Relaxed structures from a DFT study of tBuNH2 adsorbed on amorphous Al2O3 with 7.2 OH per nm²

They can include metastable forms and reference structures, such as a clean host or a free molecule. Learned potentials proposed many of the starting structures, and made any amorphous part.

A slab (Al36C4H25NO61), relaxed in r2SCAN+rVV10 with the first 52 atoms held:
127
Lattice="10.3634 0 0 -0.0736 10.699 0 0 0 33" pbc="T T F"
H 0.559 4.656 5
H 9.607 0.713 5.199
H 5.632 10.403 5.731
O 0.467 5.129 5.829
O 9.748 10.666 5.761
H 9.216 6.821 6.071
O 5.081 10.394 6.52
H 5.85 3.325 6.611
H 1.074 0.032 6.696
O 8.667 6.339 6.703
O 9.895 2.857 6.856
O 7.309 9.059 6.923
O 7.394 1.112 7.008
O 5.21 2.731 7.013
O 2.407 3.369 7.13
Al 9.449 4.684 7.081
Al 1.776 5.05 7.104
O 2.843 6.349 7.106
Al 8.641 10.293 7.097
O 1.708 0.529 7.281
Al 1.059 2.227 7.485
Al 5.694 1.061 7.626
O 7.882 4.029 7.639
O 9.609 8.793 7.656
Al 5.698 9.097 7.78
Al 8.473 2.212 7.85
Al 8.071 7.673 7.858
O 3.776 9.044 8.201
Al 3.864 3.176 8.336
O 0.419 4.942 8.326
O 9.387 0.712 8.424
Al 3.141 7.388 8.432
O 4.031 1.361 8.509
O 6.329 7.542 8.528
Al 2.936 10.63 8.5
O 5.972 10.427 8.972
Al 6.879 4.149 9.114
O 0.801 2.328 9.245
O 5.134 4.168 9.174
Al 10.305 8.272 9.16
O 1.593 7.613 9.329
O 9.011 7.104 9.36
O 7.605 2.534 9.503
O 2.728 4.054 9.619
Al 0.226 0.58 9.739
O 4.096 6.629 9.674
Al 0.954 4.024 9.782
O 1.936 10.629 9.955
O 7.274 5.504 10.122
Al 5.875 6.843 10.183
O 9.971 9.604 10.252
Al 4.009 4.947 10.604
Al 5.901 10.125 10.645
Al 8.886 5.938 10.716
O 10.036 4.535 10.947
Al 8.035 1.824 11.085
Al 1.993 7.264 11.074
O 9.755 1.325 11.218
O 6.372 8.444 11.198
O 4.397 10.54 11.5
O 6.891 0.576 11.578
O 2.474 5.644 11.559
O 5.237 5.972 11.618
O 0.268 7.421 11.648
Al 2.561 10.396 11.681
O 4.533 3.556 11.758
Al 10.1 9.124 11.898
O 2.75 8.531 12.045
O 7.697 3.134 12.205
O 2.315 1.432 12.333
O 8.593 5.941 12.527
O 0.896 10.22 12.524
Al 0.416 1.198 12.713
Al 3.508 2.594 12.835
Al 6.04 3.343 12.767
Al 9.562 4.35 12.812
Al 7.063 8.459 12.879
Al 5.355 0.232 13.04
O 8.809 8.648 12.961
Al 2.25 5.342 13.297
Al 5.142 6.129 13.32
O 0.257 2.905 13.37
Al 9.954 6.996 13.408
O 5.094 1.914 13.503
O 0.529 5.468 13.512
H 1.185 3.26 13.66
O 2.631 3.736 13.806
O 6.616 9.965 13.773
O 9.448 0.878 13.945
O 6.016 4.691 13.916
O 3.49 6.555 13.858
O 6.472 7.144 13.873
Al 2.853 8.322 13.908
O 3.888 9.982 13.905
O 0.999 8.015 14.125
O 8.635 4.132 14.411
Al 7.575 5.623 14.41
Al 8.065 10.603 14.606
Al 9.174 2.487 14.861
O 8.957 6.811 14.933
H 3.89 10.062 14.874
H 0.837 8.309 15.029
O 7.625 1.507 15.317
H 8.71 7.69 15.295
O 3.003 8.589 15.68
H 6.868 1.77 15.84
O 8.47 9.401 15.811
H 4.449 5.529 15.946
H 5.736 3.446 16.049
H 2.929 7.825 16.25
O 10.042 2.486 16.354
H 0.455 3.038 16.442
N 7.184 5.688 16.442
H 9.046 9.695 16.519
H 7.26 6.685 16.641
H 8.07 5.297 16.767
C 4.79 5.842 16.932
H 4.909 6.929 16.928
C 5.989 3.647 17.093
C 6.089 5.149 17.313
H 6.935 3.164 17.356
H 5.205 3.23 17.728
H 4.01 5.585 17.652
C 6.443 5.449 18.769
H 6.521 6.526 18.938
H 7.395 4.986 19.042
H 5.674 5.058 19.437

A slab (Al36C4H25NO61), relaxed in r2SCAN+rVV10 with the first 52 atoms held:
127
Lattice="10.3634 0 0 -0.0736 10.699 0 0 0 33" pbc="T T F"
H 0.559 4.656 5
H 9.607 0.713 5.199
H 5.632 10.403 5.731
O 0.467 5.129 5.829
O 9.748 10.666 5.761
H 9.216 6.821 6.071
O 5.081 10.394 6.52
H 5.85 3.325 6.611
H 1.074 0.032 6.696
O 8.667 6.339 6.703
O 9.895 2.857 6.856
O 7.309 9.059 6.923
O 7.394 1.112 7.008
O 5.21 2.731 7.013
O 2.407 3.369 7.13
Al 9.449 4.684 7.081
Al 1.776 5.05 7.104
O 2.843 6.349 7.106
Al 8.641 10.293 7.097
O 1.708 0.529 7.281
Al 1.059 2.227 7.485
Al 5.694 1.061 7.626
O 7.882 4.029 7.639
O 9.609 8.793 7.656
Al 5.698 9.097 7.78
Al 8.473 2.212 7.85
Al 8.071 7.673 7.858
O 3.776 9.044 8.201
Al 3.864 3.176 8.336
O 0.419 4.942 8.326
O 9.387 0.712 8.424
Al 3.141 7.388 8.432
O 4.031 1.361 8.509
O 6.329 7.542 8.528
Al 2.936 10.63 8.5
O 5.972 10.427 8.972
Al 6.879 4.149 9.114
O 0.801 2.328 9.245
O 5.134 4.168 9.174
Al 10.305 8.272 9.16
O 1.593 7.613 9.329
O 9.011 7.104 9.36
O 7.605 2.534 9.503
O 2.728 4.054 9.619
Al 0.226 0.58 9.739
O 4.096 6.629 9.674
Al 0.954 4.024 9.782
O 1.936 10.629 9.955
O 7.274 5.504 10.122
Al 5.875 6.843 10.183
O 9.971 9.604 10.252
Al 4.009 4.947 10.604
Al 5.9 10.119 10.643
Al 8.885 5.943 10.72
O 10.044 4.545 10.95
Al 8.033 1.818 11.083
Al 1.992 7.266 11.079
O 9.755 1.325 11.216
O 6.37 8.442 11.206
O 4.396 10.541 11.495
O 6.893 0.565 11.578
O 2.478 5.646 11.565
O 5.239 5.963 11.615
O 0.273 7.428 11.657
Al 2.56 10.396 11.683
O 4.524 3.546 11.75
Al 10.099 9.127 11.899
O 2.751 8.533 12.05
O 7.682 3.128 12.19
O 2.323 1.43 12.341
O 8.602 5.951 12.531
O 0.893 10.225 12.523
Al 0.417 1.204 12.713
Al 6.036 3.357 12.737
Al 3.511 2.593 12.845
Al 9.594 4.373 12.812
Al 7.067 8.465 12.889
Al 5.354 0.229 13.032
O 8.812 8.644 12.962
Al 2.258 5.348 13.305
Al 5.146 6.124 13.316
O 0.274 2.916 13.354
Al 9.951 7.017 13.429
O 5.115 1.917 13.511
O 0.538 5.489 13.527
H 1.202 3.263 13.654
O 2.638 3.74 13.809
O 6.616 9.974 13.783
O 9.44 0.898 13.939
O 6.019 4.686 13.902
O 3.499 6.558 13.861
O 6.471 7.142 13.873
Al 2.859 8.325 13.914
O 3.892 9.99 13.904
O 1.004 8.031 14.144
O 8.647 4.137 14.38
Al 7.579 5.626 14.41
Al 8.05 10.647 14.618
Al 9.163 2.499 14.843
H 3.912 10.045 14.875
O 8.937 6.815 14.953
H 0.851 8.31 15.054
O 7.569 1.561 15.327
H 6.665 1.88 15.257
H 8.68 7.678 15.341
O 3.039 8.581 15.682
O 8.515 9.467 15.808
H 4.511 5.847 15.983
H 3.078 7.811 16.249
O 10.015 2.465 16.34
H 6.113 7.768 16.291
H 0.455 2.973 16.448
H 7.072 4.264 16.424
N 7.194 5.275 16.397
H 9.066 9.781 16.526
H 8.13 5.426 16.775
H 4.734 4.342 16.878
C 4.806 5.43 16.945
C 6.333 7.392 17.291
C 6.204 5.877 17.353
H 7.341 7.714 17.558
H 4.086 5.767 17.694
H 5.634 7.852 17.99
H 6.456 4.277 18.805
C 6.524 5.366 18.757
H 7.534 5.659 19.057
H 5.824 5.783 19.483

A slab (Al36C4H25NO61), relaxed in r2SCAN+rVV10 with the first 52 atoms held:
127
Lattice="10.3634 0 0 -0.0736 10.699 0 0 0 33" pbc="T T F"
H 0.559 4.656 5
H 9.607 0.713 5.199
H 5.632 10.403 5.731
O 0.467 5.129 5.829
O 9.748 10.666 5.761
H 9.216 6.821 6.071
O 5.081 10.394 6.52
H 5.85 3.325 6.611
H 1.074 0.032 6.696
O 8.667 6.339 6.703
O 9.895 2.857 6.856
O 7.309 9.059 6.923
O 7.394 1.112 7.008
O 5.21 2.731 7.013
O 2.407 3.369 7.13
Al 9.449 4.684 7.081
Al 1.776 5.05 7.104
O 2.843 6.349 7.106
Al 8.641 10.293 7.097
O 1.708 0.529 7.281
Al 1.059 2.227 7.485
Al 5.694 1.061 7.626
O 7.882 4.029 7.639
O 9.609 8.793 7.656
Al 5.698 9.097 7.78
Al 8.473 2.212 7.85
Al 8.071 7.673 7.858
O 3.776 9.044 8.201
Al 3.864 3.176 8.336
O 0.419 4.942 8.326
O 9.387 0.712 8.424
Al 3.141 7.388 8.432
O 4.031 1.361 8.509
O 6.329 7.542 8.528
Al 2.936 10.63 8.5
O 5.972 10.427 8.972
Al 6.879 4.149 9.114
O 0.801 2.328 9.245
O 5.134 4.168 9.174
Al 10.305 8.272 9.16
O 1.593 7.613 9.329
O 9.011 7.104 9.36
O 7.605 2.534 9.503
O 2.728 4.054 9.619
Al 0.226 0.58 9.739
O 4.096 6.629 9.674
Al 0.954 4.024 9.782
O 1.936 10.629 9.955
O 7.274 5.504 10.122
Al 5.875 6.843 10.183
O 9.971 9.604 10.252
Al 4.009 4.947 10.604
Al 5.9 10.118 10.643
Al 8.885 5.943 10.72
O 10.044 4.545 10.95
Al 8.033 1.818 11.083
Al 1.992 7.266 11.079
O 9.755 1.326 11.215
O 6.371 8.441 11.206
O 4.396 10.541 11.495
O 6.893 0.565 11.579
O 2.478 5.646 11.564
O 5.239 5.963 11.616
O 4.524 3.546 11.75
O 0.272 7.428 11.657
Al 2.56 10.396 11.683
Al 10.099 9.127 11.899
O 2.751 8.534 12.05
O 7.682 3.128 12.19
O 2.324 1.431 12.341
O 8.602 5.952 12.531
O 0.893 10.226 12.523
Al 0.417 1.206 12.712
Al 6.036 3.358 12.737
Al 3.512 2.593 12.845
Al 9.595 4.373 12.812
Al 7.067 8.465 12.89
Al 5.355 0.229 13.031
O 8.812 8.645 12.963
Al 2.258 5.349 13.305
Al 5.145 6.125 13.317
O 0.274 2.917 13.354
Al 9.95 7.017 13.431
O 5.116 1.917 13.511
O 0.538 5.49 13.527
H 1.203 3.264 13.654
O 2.639 3.741 13.809
O 6.617 9.975 13.783
O 9.441 0.9 13.937
O 6.018 4.686 13.902
O 3.498 6.56 13.861
O 6.471 7.142 13.874
Al 2.858 8.326 13.915
O 3.891 9.992 13.902
O 1.002 8.032 14.144
O 8.647 4.136 14.38
Al 7.579 5.626 14.41
Al 8.053 10.647 14.616
Al 9.162 2.499 14.843
H 3.91 10.051 14.873
O 8.936 6.814 14.954
H 0.84 8.331 15.047
O 7.57 1.56 15.328
H 6.666 1.877 15.255
H 8.681 7.676 15.346
O 3.042 8.587 15.681
O 8.523 9.468 15.805
H 4.524 5.926 15.985
O 10.015 2.466 16.34
H 3.047 7.823 16.256
H 6.181 7.788 16.316
H 0.458 2.969 16.445
H 7.044 4.258 16.411
N 7.19 5.267 16.395
H 9.056 9.787 16.536
H 4.706 4.396 16.847
H 8.13 5.391 16.774
C 4.806 5.481 16.938
C 6.386 7.394 17.312
C 6.214 5.882 17.356
H 7.401 7.684 17.589
H 4.094 5.821 17.692
H 5.696 7.865 18.014
H 6.416 4.259 18.789
C 6.517 5.347 18.754
H 7.533 5.606 19.059
H 5.827 5.775 19.483

A slab (Al36C4H25NO61), relaxed in r2SCAN+rVV10 with the first 52 atoms held:
127
Lattice="10.3634 0 0 -0.0736 10.699 0 0 0 33" pbc="T T F"
H 0.559 4.656 5
H 9.607 0.713 5.199
H 5.632 10.403 5.731
O 0.467 5.129 5.829
O 9.748 10.666 5.761
H 9.216 6.821 6.071
O 5.081 10.394 6.52
H 5.85 3.325 6.611
H 1.074 0.032 6.696
O 8.667 6.339 6.703
O 9.895 2.857 6.856
O 7.309 9.059 6.923
O 7.394 1.112 7.008
O 5.21 2.731 7.013
O 2.407 3.369 7.13
Al 9.449 4.684 7.081
Al 1.776 5.05 7.104
O 2.843 6.349 7.106
Al 8.641 10.293 7.097
O 1.708 0.529 7.281
Al 1.059 2.227 7.485
Al 5.694 1.061 7.626
O 7.882 4.029 7.639
O 9.609 8.793 7.656
Al 5.698 9.097 7.78
Al 8.473 2.212 7.85
Al 8.071 7.673 7.858
O 3.776 9.044 8.201
Al 3.864 3.176 8.336
O 0.419 4.942 8.326
O 9.387 0.712 8.424
Al 3.141 7.388 8.432
O 4.031 1.361 8.509
O 6.329 7.542 8.528
Al 2.936 10.63 8.5
O 5.972 10.427 8.972
Al 6.879 4.149 9.114
O 0.801 2.328 9.245
O 5.134 4.168 9.174
Al 10.305 8.272 9.16
O 1.593 7.613 9.329
O 9.011 7.104 9.36
O 7.605 2.534 9.503
O 2.728 4.054 9.619
Al 0.226 0.58 9.739
O 4.096 6.629 9.674
Al 0.954 4.024 9.782
O 1.936 10.629 9.955
O 7.274 5.504 10.122
Al 5.875 6.843 10.183
O 9.971 9.604 10.252
Al 4.009 4.947 10.604
Al 5.901 10.117 10.643
Al 8.885 5.945 10.721
O 10.044 4.546 10.951
Al 8.032 1.818 11.082
Al 1.991 7.266 11.079
O 9.755 1.327 11.214
O 6.372 8.441 11.207
O 4.397 10.541 11.492
O 6.893 0.564 11.579
O 2.477 5.646 11.564
O 5.238 5.964 11.617
O 4.523 3.546 11.748
O 0.269 7.426 11.654
Al 2.561 10.397 11.683
Al 10.1 9.126 11.899
O 2.748 8.534 12.05
O 7.68 3.128 12.188
O 2.324 1.432 12.339
O 8.601 5.952 12.532
O 0.893 10.228 12.523
Al 0.418 1.208 12.709
Al 6.035 3.36 12.735
Al 3.512 2.594 12.844
Al 9.596 4.375 12.812
Al 7.066 8.464 12.891
Al 5.358 0.231 13.027
O 8.812 8.646 12.965
Al 2.258 5.349 13.305
Al 5.141 6.127 13.32
O 0.276 2.919 13.352
Al 9.947 7.017 13.432
O 5.117 1.918 13.51
O 0.539 5.493 13.527
H 1.204 3.265 13.652
O 2.64 3.742 13.809
O 6.618 9.975 13.782
O 9.44 0.903 13.932
O 6.015 4.687 13.902
O 3.493 6.564 13.86
O 6.469 7.143 13.878
Al 2.853 8.33 13.916
O 3.891 9.995 13.897
O 0.994 8.038 14.142
O 8.645 4.134 14.377
Al 7.578 5.625 14.41
Al 8.057 10.644 14.611
Al 9.161 2.498 14.842
H 3.901 10.068 14.867
O 8.934 6.809 14.954
H 0.802 8.4 15.015
O 7.572 1.554 15.331
H 6.667 1.868 15.25
H 8.684 7.669 15.353
O 3.039 8.606 15.677
O 8.542 9.466 15.795
H 4.573 6.123 16.006
O 10.014 2.469 16.339
H 2.944 7.863 16.272
H 0.461 2.966 16.439
H 6.98 4.247 16.38
N 7.186 5.245 16.388
H 6.35 7.827 16.397
H 9.018 9.794 16.561
H 4.648 4.537 16.785
H 8.133 5.306 16.764
C 4.821 5.606 16.933
C 6.251 5.891 17.37
C 6.527 7.387 17.378
H 4.131 5.956 17.703
H 7.56 7.595 17.665
H 5.87 7.881 18.096
H 6.325 4.207 18.744
C 6.509 5.284 18.748
H 7.542 5.454 19.062
H 5.852 5.738 19.492

A slab (Al36C4H25NO61), relaxed in r2SCAN+rVV10 with the first 52 atoms held:
127
Lattice="10.3634 0 0 -0.0736 10.699 0 0 0 33" pbc="T T F"
H 0.559 4.656 5
H 9.607 0.713 5.199
H 5.632 10.403 5.731
O 0.467 5.129 5.829
O 9.748 10.666 5.761
H 9.216 6.821 6.071
O 5.081 10.394 6.52
H 5.85 3.325 6.611
H 1.074 0.032 6.696
O 8.667 6.339 6.703
O 9.895 2.857 6.856
O 7.309 9.059 6.923
O 7.394 1.112 7.008
O 5.21 2.731 7.013
O 2.407 3.369 7.13
Al 9.449 4.684 7.081
Al 1.776 5.05 7.104
O 2.843 6.349 7.106
Al 8.641 10.293 7.097
O 1.708 0.529 7.281
Al 1.059 2.227 7.485
Al 5.694 1.061 7.626
O 7.882 4.029 7.639
O 9.609 8.793 7.656
Al 5.698 9.097 7.78
Al 8.473 2.212 7.85
Al 8.071 7.673 7.858
O 3.776 9.044 8.201
Al 3.864 3.176 8.336
O 0.419 4.942 8.326
O 9.387 0.712 8.424
Al 3.141 7.388 8.432
O 4.031 1.361 8.509
O 6.329 7.542 8.528
Al 2.936 10.63 8.5
O 5.972 10.427 8.972
Al 6.879 4.149 9.114
O 0.801 2.328 9.245
O 5.134 4.168 9.174
Al 10.305 8.272 9.16
O 1.593 7.613 9.329
O 9.011 7.104 9.36
O 7.605 2.534 9.503
O 2.728 4.054 9.619
Al 0.226 0.58 9.739
O 4.096 6.629 9.674
Al 0.954 4.024 9.782
O 1.936 10.629 9.955
O 7.274 5.504 10.122
Al 5.875 6.843 10.183
O 9.971 9.604 10.252
Al 4.009 4.947 10.604
Al 8.887 5.934 10.695
Al 5.935 10.137 10.658
O 10.052 4.551 10.957
Al 8.056 1.806 11.067
Al 1.972 7.268 11.084
O 9.789 1.358 11.201
O 6.348 8.422 11.179
O 7.1 0.441 11.506
O 4.424 10.529 11.53
O 2.456 5.645 11.561
O 5.23 5.954 11.618
O 0.246 7.44 11.684
Al 2.555 10.374 11.722
O 4.512 3.556 11.769
Al 10.05 9.144 11.899
O 2.737 8.508 12.073
O 7.629 3.084 12.192
O 2.286 1.434 12.299
O 8.601 5.926 12.51
O 0.866 10.211 12.537
Al 0.406 1.199 12.696
Al 3.465 2.593 12.808
Al 6.005 3.294 12.782
Al 9.666 4.364 12.807
Al 7.013 8.502 12.849
O 8.765 8.65 12.974
Al 5.12 0.156 13.181
O 0.278 2.906 13.349
Al 2.249 5.356 13.301
Al 5.112 6.117 13.319
O 5.026 1.884 13.505
O 0.531 5.515 13.542
Al 9.937 7.044 13.456
H 1.224 3.247 13.668
O 2.593 3.734 13.784
O 6.469 7.13 13.797
O 6.483 9.97 13.771
O 9.393 0.889 13.908
O 6.036 4.689 13.915
O 3.479 6.551 13.875
O 3.545 10.106 13.896
Al 2.806 8.339 13.961
Al 7.625 5.622 14.085
O 0.95 8.048 14.202
O 8.652 4.139 14.353
Al 7.972 10.646 14.567
H 3.154 10.652 14.713
Al 9.16 2.489 14.803
O 8.831 6.746 14.941
H 0.854 8.172 15.155
O 7.573 1.572 15.277
H 8.523 7.596 15.319
O 2.994 8.43 15.743
H 4.225 2.679 15.798
O 8.364 9.43 15.751
H 1.678 1.124 15.911
H 6.859 1.821 15.865
N 2.53 0.561 15.982
H 5.205 0.396 16.145
O 10.205 2.408 16.191
H 3.104 7.581 16.172
H 2.181 10.321 16.274
H 0.084 3.237 16.604
H 2.749 3.156 16.628
H 8.798 9.706 16.558
C 3.675 2.587 16.735
C 4.681 0.325 17.103
C 3.384 1.128 17.061
H 4.412 9.965 17.275
H 4.266 3.039 17.536
H 5.339 0.701 17.89
C 2.654 1.022 18.401
H 1.702 1.555 18.356
H 2.377 10.674 18.643
H 3.253 1.446 19.21
